Relaxed crystal structures

SrCrTiO6 (I4/mmm), relaxed in r2SCAN:
{"group": "I4/mmm", "cell": {"a": 5.263, "c": 15.6}, "sites": [["Sr", "4c", 0, 0.5, 0], ["Cr", "4e", 0, 0, 0.1381], ["Ti", "4e", 0, 0, 0.3739], ["O", "2a", 0, 0, 0], ["O", "2b", 0, 0, 0.5], ["O", "4e", 0, 0, 0.2417], ["O", "16m", 0.2426, 0.2426, 0.1227]]}

SrCrTiO6 (P-1), relaxed in r2SCAN:
{"group": "P-1", "cell": {"a": 4.928, "b": 5.285, "c": 9.449, "alpha": 96.58, "beta": 110.17, "gamma": 90.96}, "sites": [["Ti", "1a", 0, 0, 0], ["Ti", "1e", 0.5, 0.5, 0], ["Cr", "2i", 0.3975, 0.7381, 0.3257], ["Sr", "2i", 0.8483, 0.18, 0.306], ["O", "2i", 0.2878, 0.9859, 0.2288], ["O", "2i", 0.4691, 0.5045, 0.2148], ["O", "2i", 0.703, 0.8395, 0.4578], ["O", "2i", 0.1706, 0.6362, 0.3996], ["O", "2i", 0.8335, 0.2981, 0.0642], ["O", "2i", 0.2554, 0.1938, 0.9354]]}

SrCrTiO6 (P-1), relaxed in r2SCAN:
{"group": "P-1", "cell": {"a": 5.38, "b": 5.51, "c": 9.465, "alpha": 94.97, "beta": 74.19, "gamma": 77.08}, "sites": [["Ti", "2i", -0.0667, 0.271, 0.0463], ["Cr", "2i", 0.5561, 0.1813, 0.3467], ["Sr", "2i", 1.146, 0.7186, 0.3113], ["O", "2i", 0.074, 0.9684, 0.1105], ["O", "2i", 1.1534, 0.4641, 0.0772], ["O", "2i", 0.549, 0.9087, 0.2738], ["O", "2i", 0.6145, 0.3719, 0.2137], ["O", "2i", 0.7844, 0.1441, 0.4317], ["O", "2i", 0.2652, 0.3266, 0.4602]]}

LaTiVO6 (P-1), no spin, relaxed in r2SCAN:
{"group": "P-1", "cell": {"a": 5.149, "b": 5.365, "c": 9.364, "alpha": 95.92, "beta": 99.15, "gamma": 93.22}, "sites": [["Ti", "2i", 0.0685, 0.2663, 0.0499], ["V", "2i", 0.4591, 0.199, 0.3486], ["La", "2i", 0.949, 0.7219, 0.3321], ["O", "2i", -0.0111, 0.959, 0.1255], ["O", "2i", 0.8162, 0.4738, 0.0744], ["O", "2i", 0.5432, 0.94, 0.2611], ["O", "2i", 0.301, 0.395, 0.2256], ["O", "2i", 0.7351, 0.3726, 0.4431], ["O", "2i", 0.2264, 0.1039, 0.4483]]}

SrCrTiO6 (P-1), relaxed in r2SCAN:
{"group": "P-1", "cell": {"a": 5.27, "b": 5.293, "c": 34.179, "alpha": 90.05, "beta": 89.32, "gamma": 90.23}, "sites": [["Ti", "2i", 0.1186, 0.8722, 0.0341], ["Ti", "2i", 0.3782, 0.3797, 0.0366], ["Ti", "2i", 0.6262, 0.0804, 0.1007], ["Ti", "2i", 0.8704, 0.5799, 0.1068], ["O", "2i", 0.1492, 0.5692, 0.0684], ["O", "2i", 0.3358, 0.0698, 0.0681], ["O", "2i", 0.1219, 0.1967, 0.0072], ["O", "2i", 0.3774, 0.6954, 0.0067], ["O", "2i", 0.6384, 0.7934, 0.1323], ["O", "2i", 0.8447, 0.2762, 0.1327], ["O", "2i", 0.6471, 0.4233, 0.072], ["O", "2i", 0.8425, 0.9178, 0.0697], ["Cr", "2i", 0.255, 0.4812, 0.1856], ["Sr", "2i", 0.787, 0.9975, 0.1921], ["O", "2i", 0.3654, 0.235, 0.1626], ["O", "2i", 0.1195, 0.6822, 0.1545], ["O", "2i", 0.483, 0.6139, 0.2108], ["O", "2i", 0.0281, 0.3883, 0.2163], ["Cr", "2i", 0.2679, 0.9989, 0.2791], ["Sr", "2i", 0.7615, 0.4991, 0.2776], ["O", "2i", 0.5053, 0.1067, 0.2521], ["O", "2i", 0.034, 0.8861, 0.2528], ["O", "2i", 0.3757, 0.7649, 0.3057], ["O", "2i", 0.1574, 0.2356, 0.3053], ["Cr", "2i", 0.7606, 0.9993, 0.3668], ["Sr", "2i", 0.2598, 0.4993, 0.3671], ["O", "2i", 0.8692, 0.7634, 0.3401], ["O", "2i", 0.6564, 0.2353, 0.3402], ["O", "2i", 0.9951, 0.1061, 0.3936], ["O", "2i", 0.5219, 0.8927, 0.3936], ["Cr", "2i", 0.7534, 0.4997, 0.4557], ["Sr", "2i", 0.2535, 0.9997, 0.4556], ["O", "2i", 0.9923, 0.6065, 0.429], ["O", "2i", 0.5187, 0.3928, 0.4289], ["O", "2i", 0.8575, 0.264, 0.4823], ["O", "2i", 0.6451, 0.7357, 0.4824]]}

SrCrTiO6 (P-1), relaxed in r2SCAN:
{"group": "P-1", "cell": {"a": 5.334, "b": 5.167, "c": 34.281, "alpha": 89.28, "beta": 89.59, "gamma": 88.95}, "sites": [["Ti", "2i", 0.3961, 0.6261, 0.0369], ["Ti", "2i", 0.1103, 0.141, 0.0325], ["Ti", "2i", 0.6413, 0.089, 0.0952], ["Ti", "2i", 0.8808, 0.5862, 0.1053], ["O", "2i", 0.3496, 0.3195, 0.0024], ["O", "2i", 0.1528, 0.8157, 0.0024], ["O", "2i", 0.3847, 0.9525, 0.0622], ["O", "2i", 0.1209, 0.4502, 0.0647], ["O", "2i", 0.6178, 0.4488, 0.0719], ["O", "2i", 0.8995, 0.9419, 0.0706], ["O", "2i", 0.6462, 0.8088, 0.1292], ["O", "2i", 0.8306, 0.2878, 0.1318], ["Cr", "2i", 0.2413, 0.4962, 0.1844], ["Sr", "2i", 0.7742, 0.0105, 0.1903], ["O", "2i", 0.3483, 0.2285, 0.1664], ["O", "2i", 0.1258, 0.69, 0.1487], ["O", "2i", 0.4621, 0.6359, 0.209], ["O", "2i", 0.0017, 0.4301, 0.2137], ["Cr", "2i", 0.2608, 1.0198, 0.2784], ["Sr", "2i", 0.7549, 0.5178, 0.277], ["O", "2i", 0.496, 0.1258, 0.2518], ["O", "2i", 0.0273, 0.9155, 0.2523], ["O", "2i", 0.3686, 0.777, 0.3052], ["O", "2i", 0.1508, 0.2604, 0.3048], ["Cr", "2i", 0.7562, 1.0111, 0.3662], ["Sr", "2i", 0.2555, 0.5117, 0.3668], ["O", "2i", 0.8649, 0.7728, 0.3393], ["O", "2i", 0.6496, 0.2547, 0.3394], ["O", "2i", 0.9899, 0.1134, 0.3927], ["O", "2i", 0.5208, 0.9039, 0.3928], ["Cr", "2i", 0.7519, 0.5036, 0.4557], ["Sr", "2i", 0.2521, 1.0038, 0.4554], ["O", "2i", 0.9877, 0.6109, 0.4293], ["O", "2i", 0.5186, 0.4008, 0.4293], ["O", "2i", 0.8586, 0.2605, 0.4826], ["O", "2i", 0.6429, 0.7422, 0.4826]]}

SrCrTiO6 (P-1), relaxed in r2SCAN:
{"group": "P-1", "cell": {"a": 5.142, "b": 5.28, "c": 34.701, "alpha": 94.49, "beta": 89.27, "gamma": 92.46}, "sites": [["Ti", "2i", 0.881, 0.8741, 0.0356], ["Ti", "2i", 0.3869, 0.3889, 0.0382], ["Ti", "2i", 0.6368, 0.1549, 0.1041], ["Ti", "2i", 0.1267, 0.6777, 0.1051], ["O", "2i", 0.6166, 0.1182, 0.0482], ["O", "2i", 0.1679, 0.672, 0.05], ["O", "2i", 0.1253, 0.1377, 0.0233], ["O", "2i", 0.6705, 0.586, 0.0203], ["O", "2i", 0.8308, 0.8558, 0.0915], ["O", "2i", 0.4027, 0.428, 0.0955], ["O", "2i", 0.9131, 0.3657, 0.1124], ["O", "2i", 0.3298, 0.9501, 0.1243], ["Cr", "2i", 0.7767, 0.8762, 0.193], ["Sr", "2i", 0.2327, 0.3091, 0.1857], ["O", "2i", 0.7109, 0.1265, 0.1693], ["O", "2i", 0.9609, 0.6905, 0.1655], ["O", "2i", 0.9695, -0.0127, 0.2278], ["O", "2i", 0.509, 0.7321, 0.2083], ["Cr", "2i", 0.7563, 0.3893, 0.2767], ["Sr", "2i", 0.2692, 0.8765, 0.2789], ["O", "2i", -0.0054, 0.4862, 0.2487], ["O", "2i", 0.5053, 0.2665, 0.2515], ["O", "2i", 0.8604, 0.177, 0.3043], ["O", "2i", 0.6614, 0.6442, 0.3028], ["Cr", "2i", 0.2582, 0.4309, 0.3674], ["Sr", "2i", 0.7594, 0.9332, 0.3663], ["O", "2i", 0.3582, 0.1805, 0.3411], ["O", "2i", 0.1578, 0.6537, 0.3412], ["O", "2i", 0.5023, 0.5538, 0.3937], ["O", "2i", 0.0144, 0.3364, 0.3945], ["Cr", "2i", 0.253, 0.9768, 0.4551], ["Sr", "2i", 0.7525, 0.4778, 0.456], ["O", "2i", 0.4987, 0.0721, 0.4284], ["O", "2i", 0.0112, 0.8539, 0.4283], ["O", "2i", 0.3519, 0.7541, 0.4814], ["O", "2i", 0.1505, 0.2262, 0.4814]]}

SrCrTiO6 (P-1), relaxed in r2SCAN:
{"group": "P-1", "cell": {"a": 7.301, "b": 5.362, "c": 26.588, "alpha": 93.31, "beta": 87.8, "gamma": 110.42}, "sites": [["Ti", "2i", 0.9582, 0.8783, 0.0542], ["Ti", "2i", 0.4639, 0.8607, 0.0514], ["Ti", "2i", 0.0917, 0.4239, 0.0837], ["Ti", "2i", 0.5894, 0.4071, 0.0849], ["O", "2i", 0.865, 0.5276, 0.0972], ["O", "2i", 0.3623, 0.4956, 0.0793], ["O", "2i", 0.038, 0.2227, 0.0236], ["O", "2i", 0.561, 0.2157, 0.0237], ["O", "2i", 0.9801, 0.094, 0.1114], ["O", "2i", 0.5344, 0.072, 0.1105], ["O", "2i", 0.188, 0.793, 0.0567], ["O", "2i", 0.6874, 0.7568, 0.049], ["Cr", "2i", 0.3683, 0.5802, 0.2], ["O", "2i", 0.1735, 0.5328, 0.166], ["O", "2i", 0.5381, 0.5085, 0.1647], ["O", "2i", 0.3057, 0.3988, 0.2491], ["O", "2i", 0.4645, 0.8958, 0.2197], ["Cr", "2i", 0.8952, 0.8102, 0.2631], ["O", "2i", 0.0935, 0.8239, 0.2929], ["O", "2i", 0.8009, 0.0261, 0.29], ["O", "2i", -0.0535, -0.1126, 0.2057], ["O", "2i", 0.7456, 0.4966, 0.2628], ["Cr", "2i", 0.5752, 0.7264, 0.3914], ["O", "2i", 0.3885, 0.7088, 0.3567], ["O", "2i", 0.6841, 0.5276, 0.3659], ["O", "2i", 0.5037, 0.6205, 0.448], ["O", "2i", 0.7216, 0.0395, 0.3963], ["Cr", "2i", 0.1534, 0.0435, 0.4346], ["O", "2i", 0.3453, 0.0502, 0.4655], ["O", "2i", 0.0506, 0.2411, 0.464], ["O", "2i", 0.2175, 0.1551, 0.378], ["O", "2i", 0.0061, 0.7306, 0.4293], ["Sr", "2i", 0.7823, 0.2191, 0.1824], ["Sr", "2i", 0.4544, 0.1303, 0.3039], ["Sr", "2i", 0.0127, 0.4269, 0.348], ["Sr", "2i", 0.7175, 0.3503, 0.4768]]}

SrCrTiO6 (P-1), relaxed in r2SCAN:
{"group": "P-1", "cell": {"a": 5.521, "b": 5.807, "c": 7.934, "alpha": 90.87, "beta": 92.77, "gamma": 104.36}, "sites": [["Ti", "1a", 0, 0, 0], ["Ti", "1c", 0, 0.5, 0], ["O", "2i", 0.2367, 0.3116, 0.0446], ["O", "2i", 0.2174, 0.8009, 0.0653], ["O", "2i", 0.8787, -0.0062, 0.2395], ["O", "2i", 0.8815, 0.4542, 0.2429], ["Cr", "2i", 0.9384, 0.2385, 0.3648], ["O", "2i", 0.229, 0.3121, 0.4376], ["O", "2i", 0.7503, 0.1954, 0.5134], ["Sr", "2i", 0.5093, 0.6423, 0.2526]]}

SrCrTiO6 (P-1), relaxed in r2SCAN:
{"group": "P-1", "cell": {"a": 5.378, "b": 5.257, "c": 34.419, "alpha": 84.94, "beta": 85.45, "gamma": 90.89}, "sites": [["Ti", "2i", 0.1133, 0.8532, 0.0325], ["Ti", "2i", 0.358, 0.3631, 0.0374], ["Ti", "2i", 0.6022, 0.0311, 0.0976], ["Ti", "2i", 0.8222, 0.53, 0.1073], ["O", "2i", 0.115, 0.5276, 0.0684], ["O", "2i", 0.3232, 0.0263, 0.0659], ["O", "2i", 0.1177, 0.196, 0.0072], ["O", "2i", 0.3727, 0.6913, 0.0054], ["O", "2i", 0.5722, 0.7394, 0.1312], ["O", "2i", 0.8123, 0.2013, 0.1295], ["O", "2i", 0.6048, 0.399, 0.073], ["O", "2i", 0.8288, 0.8808, 0.0689], ["Cr", "2i", 0.1653, 0.4323, 0.19], ["Sr", "2i", 0.6773, 0.9221, 0.1927], ["O", "2i", -0.0039, 0.5989, 0.1579], ["O", "2i", 0.3764, 0.2726, 0.1677], ["O", "2i", 0.9964, 0.2156, 0.2183], ["O", "2i", 0.279, 0.6463, 0.2166], ["Cr", "2i", 0.6126, 0.3795, 0.2801], ["Sr", "2i", 0.1162, 0.8814, 0.2792], ["O", "2i", 0.5103, 0.1616, 0.2533], ["O", "2i", 0.7419, 0.6334, 0.2541], ["O", "2i", 0.8281, 0.2522, 0.3066], ["O", "2i", 0.3678, 0.473, 0.3065], ["Cr", "2i", 0.5686, 0.8273, 0.3677], ["Sr", "2i", 0.0677, 0.3275, 0.3678], ["O", "2i", 0.8154, 0.7375, 0.3413], ["O", "2i", 0.3492, 0.9484, 0.3412], ["O", "2i", 0.4473, 0.5744, 0.3945], ["O", "2i", 0.6617, 0.0485, 0.3946], ["Cr", "2i", 0.0228, 0.7759, 0.4559], ["Sr", "2i", 0.5227, 0.2758, 0.4559], ["O", "2i", 0.9295, 0.554, 0.4291], ["O", "2i", 0.1438, 0.0291, 0.429], ["O", "2i", 0.242, 0.6556, 0.4824], ["O", "2i", 0.7764, 0.8651, 0.4824]]}

SrCrTiO6 (P-1), no spin, relaxed in r2SCAN:
{"group": "P-1", "cell": {"a": 5.195, "b": 5.432, "c": 17.81, "alpha": 99.74, "beta": 91.05, "gamma": 91.47}, "sites": [["Ti", "2i", 0.1444, 0.8372, 0.0445], ["Ti", "2i", 0.3762, 0.3466, 0.0835], ["O", "2i", 0.1506, 0.5991, 0.1104], ["O", "2i", 0.312, 0.0688, 0.1246], ["O", "2i", 0.1835, 0.1575, -0.0033], ["O", "2i", 0.3288, 0.6575, -0.0264], ["Cr", "2i", 0.7259, 0.3366, 0.2431], ["Sr", "2i", 0.2457, 0.8591, 0.2409], ["O", "2i", 0.8255, 0.0728, 0.1998], ["O", "2i", 0.586, 0.4977, 0.1812], ["O", "2i", 0.9693, 0.4998, 0.2883], ["O", "2i", 0.4991, 0.2744, 0.3008], ["Cr", "2i", 0.7467, 0.9504, 0.4139], ["Sr", "2i", 0.2397, 0.4567, 0.4144], ["O", "2i", 0.9851, 0.0319, 0.3628], ["O", "2i", 0.5074, 0.8099, 0.3601], ["O", "2i", 0.8534, 0.7466, 0.4652], ["O", "2i", 0.6416, 0.2074, 0.4653]]}

SrCrTiO6 (P-1), relaxed in r2SCAN:
{"group": "P-1", "cell": {"a": 4.987, "b": 5.05, "c": 20.364, "alpha": 89.22, "beta": 83.6, "gamma": 81.02}, "sites": [["Sr", "2i", 0.0942, 0.3622, 0.0925], ["Sr", "2i", 0.2695, 0.3736, 0.7152], ["Cr", "2i", 0.2315, 0.1243, 0.2757], ["Cr", "2i", 0.4031, 0.1437, 0.9052], ["Ti", "2i", 0.1175, 0.4534, 0.4256], ["Ti", "2i", 0.4583, 0.2368, 0.5428], ["O", "2i", 0.0504, 0.2597, 0.3451], ["O", "2i", 0.1066, 0.2959, 0.2147], ["O", "2i", 0.1356, 0.2521, 0.5969], ["O", "2i", 0.2031, 0.8112, 0.2687], ["O", "2i", 0.2224, 0.2955, 0.9703], ["O", "2i", 0.2292, 0.5896, 0.5076], ["O", "2i", 0.2727, 0.8352, 0.0943], ["O", "2i", 0.2829, 0.2959, 0.8405], ["O", "2i", 0.3472, 0.1107, 0.4573], ["O", "2i", 0.3769, 0.8239, 0.905], ["O", "2i", 0.4065, 0.5935, 0.387], ["O", "2i", 0.4471, 0.8556, 0.7229]]}
